Relaxed structures: Im-3m Na(110) on Pnma TiSi(110)

6 cells of Na(110) on 2 of TiSi(110), with [1-1-1] along [1-10]; the film is strained by +2.7% and −2.6% in the plane and +0.5% along its normal. The learned potential PET-MAD placed the film on the substrate, for up to three pairs of terminations. DFT then relaxed up to 6 Å on each side of the interface, with the rest of the substrate held and the rest of the film rigid, and the same atoms of each slab alone.

The interface (Na24Si32Ti32), relaxed in r2SCAN+rVV10:
88
Lattice="0 7.4433 0 -9.9762 0 0 0 0 35.84" pbc="T T F"
Ti -8.03 5.649 6.593
Ti -3.042 5.649 6.593
Si -5.536 4.837 6.665
Si -0.548 4.837 6.665
Si -8.194 0.673 6.889
Si -3.206 0.673 6.889
Ti -5.611 7.326 7.543
Ti -0.623 7.326 7.543
Ti -9.339 2.788 7.97
Ti -4.351 2.788 7.97
Si -6.794 2.088 8.14
Si -1.806 2.088 8.14
Si -9.294 5.229 8.653
Si -4.306 5.229 8.653
Ti -6.86 4.489 9.027
Ti -1.872 4.489 9.027
Ti -8.126 7.371 9.472
Ti -3.138 7.371 9.472
Si -5.734 6.614 9.934
Si -0.746 6.614 9.934
Si -8.173 2.362 10.168
Si -3.185 2.362 10.168
Ti -5.622 1.622 10.573
Ti -0.634 1.622 10.573
Ti -9.341 4.475 11.079
Ti -4.353 4.475 11.079
Si -6.762 3.738 11.476
Si -1.774 3.738 11.476
Si -9.254 6.939 11.746
Si -4.266 6.939 11.746
Ti -6.843 6.191 12.163
Ti -1.855 6.191 12.163
Ti -8.121 1.627 12.633
Ti -3.133 1.627 12.633
Si -5.706 0.875 13.044
Si -0.716 0.872 13.048
Si -8.202 4.088 13.347
Si -3.209 4.095 13.338
Ti -0.641 3.344 13.741
Ti -5.624 3.354 13.726
Ti -9.348 6.215 14.239
Ti -4.357 6.215 14.241
Si -6.804 5.489 14.636
Si -1.81 5.48 14.649
Si -9.237 1.236 14.887
Si -4.248 1.236 14.873
Ti -6.83 0.488 15.357
Ti -1.842 0.477 15.365
Ti -8.093 3.37 15.83
Ti -3.086 3.356 15.795
Si -5.638 2.642 16.135
Si -0.656 2.62 16.167
Si -8.154 5.803 16.652
Si -3.187 5.763 16.668
Ti -5.621 5.09 16.809
Ti -0.609 5.056 16.835
Ti -9.337 0.541 17.314
Ti -4.327 0.58 17.295
Si -1.739 7.104 17.971
Si -6.714 7.227 17.97
Si -4.36 3.115 18.122
Ti -1.944 2.126 18.193
Ti -6.888 2.278 18.187
Si -9.428 2.984 18.233
Na -8.067 5.172 19.701
Na -4.575 5.697 19.779
Na -1.382 4.455 20.208
Na -8.492 1.17 20.569
Na -4.724 1.805 20.64
Na -1.66 0.303 20.86
Na -6.603 3.734 23.079
Na -3.232 5.146 23.32
Na -6.429 7.408 23.297
Na -9.934 2.682 23.361
Na -9.744 6.299 23.411
Na -3.181 1.454 23.644
Na -1.518 0.135 26.284
Na -8.169 1.375 26.284
Na -4.844 2.616 26.284
Na -1.518 3.857 26.284
Na -8.169 5.097 26.284
Na -4.844 6.338 26.284
Na -6.507 0.139 29.253
Na -3.181 1.379 29.253
Na -9.832 2.62 29.253
Na -6.507 3.86 29.253
Na -3.181 5.101 29.253
Na -9.832 6.342 29.253

The strained slab of Im-3m Na(110) alone (Na24), relaxed in r2SCAN+rVV10:
24
Lattice="0 7.4433 0 -9.9762 0 0 0 0 22.4" pbc="T T F"
Na -1.506 0.132 6.79
Na -8.153 1.361 6.788
Na -4.829 2.611 6.78
Na -1.508 3.853 6.798
Na -8.162 5.088 6.781
Na -4.837 6.331 6.792
Na -6.494 0.133 9.706
Na -3.175 1.383 9.702
Na -9.809 2.607 9.703
Na -6.483 3.867 9.697
Na -3.158 5.106 9.703
Na -9.815 6.336 9.7
Na -1.499 0.143 12.65
Na -8.15 1.383 12.65
Na -4.825 2.624 12.65
Na -1.499 3.864 12.65
Na -8.15 5.105 12.65
Na -4.825 6.345 12.65
Na -6.488 0.147 15.619
Na -3.162 1.387 15.619
Na -9.813 2.628 15.619
Na -6.488 3.868 15.619
Na -3.162 5.109 15.619
Na -9.813 6.349 15.619

The interface (Na24Si32Ti32), relaxed in r2SCAN+rVV10:
88
Lattice="0 7.4433 0 -9.9762 0 0 0 0 38.4" pbc="T T F"
Si -8.141 0.611 7.638
Si -3.153 0.611 7.638
Ti -5.627 0.014 8.255
Ti -0.639 0.014 8.255
Si -6.843 2.145 8.838
Si -1.855 2.145 8.838
Ti -9.374 2.746 8.756
Ti -4.386 2.746 8.756
Si -9.343 5.261 9.109
Si -4.355 5.261 9.109
Ti -6.884 4.509 9.767
Ti -1.896 4.509 9.767
Ti -8.123 7.362 10.166
Ti -3.135 7.362 10.166
Si -5.708 6.593 10.585
Si -0.72 6.593 10.585
Si -8.161 2.371 10.89
Si -3.172 2.371 10.89
Ti -5.616 1.622 11.264
Ti -0.628 1.622 11.264
Ti -9.331 4.509 11.705
Ti -4.343 4.509 11.705
Si -6.744 3.751 12.171
Si -1.756 3.751 12.171
Si -9.251 6.955 12.438
Si -4.263 6.955 12.438
Ti -6.847 6.202 12.858
Ti -1.859 6.202 12.858
Ti -8.121 1.627 13.31
Ti -3.133 1.627 13.31
Si -5.71 0.879 13.727
Si -0.722 0.879 13.727
Si -8.204 4.101 14.006
Si -3.216 4.101 14.006
Ti -5.627 3.353 14.423
Ti -0.639 3.353 14.423
Ti -9.334 6.236 14.886
Ti -4.342 6.237 14.889
Si -6.753 5.475 15.314
Si -1.765 5.473 15.319
Si -9.245 1.265 15.576
Si -4.255 1.269 15.562
Ti -6.824 0.5 16.034
Ti -1.841 0.492 16.038
Ti -8.109 3.394 16.512
Ti -3.117 3.389 16.509
Si -5.67 2.641 16.871
Si -0.679 2.628 16.889
Si -8.188 5.886 17.134
Si -3.193 5.878 17.154
Ti -5.604 5.112 17.591
Ti -0.619 5.101 17.598
Ti -9.355 0.513 17.999
Ti -4.359 0.531 17.961
Si -6.811 7.202 18.635
Si -1.829 7.182 18.665
Si -4.364 2.87 18.937
Ti -1.922 2.243 19.014
Ti -6.882 2.276 19.003
Si -9.334 2.833 18.989
Ti -8.144 5.01 19.423
Ti -3.129 4.979 19.454
Si -0.682 4.44 20.102
Si -5.71 4.506 20.098
Na -4.938 7.287 21.13
Na -8.32 0.295 21.349
Na -1.534 6.502 21.947
Na -4.09 3.11 22.045
Na -0.875 2.479 22.232
Na -7.768 3.804 22.191
Na -5.918 5.663 24.575
Na -6.131 1.812 24.788
Na -9.284 6.938 24.811
Na -2.762 0.784 24.869
Na -2.649 4.519 24.978
Na -9.329 3.224 25.192
Na -7.67 0.72 27.811
Na -1.019 1.96 27.811
Na -4.344 3.201 27.811
Na -7.67 4.441 27.811
Na -1.019 5.682 27.811
Na -4.344 6.923 27.811
Na -2.681 0.724 30.78
Na -6.007 1.964 30.78
Na -9.332 3.205 30.78
Na -2.681 4.446 30.78
Na -6.007 5.686 30.78
Na -9.332 6.927 30.78
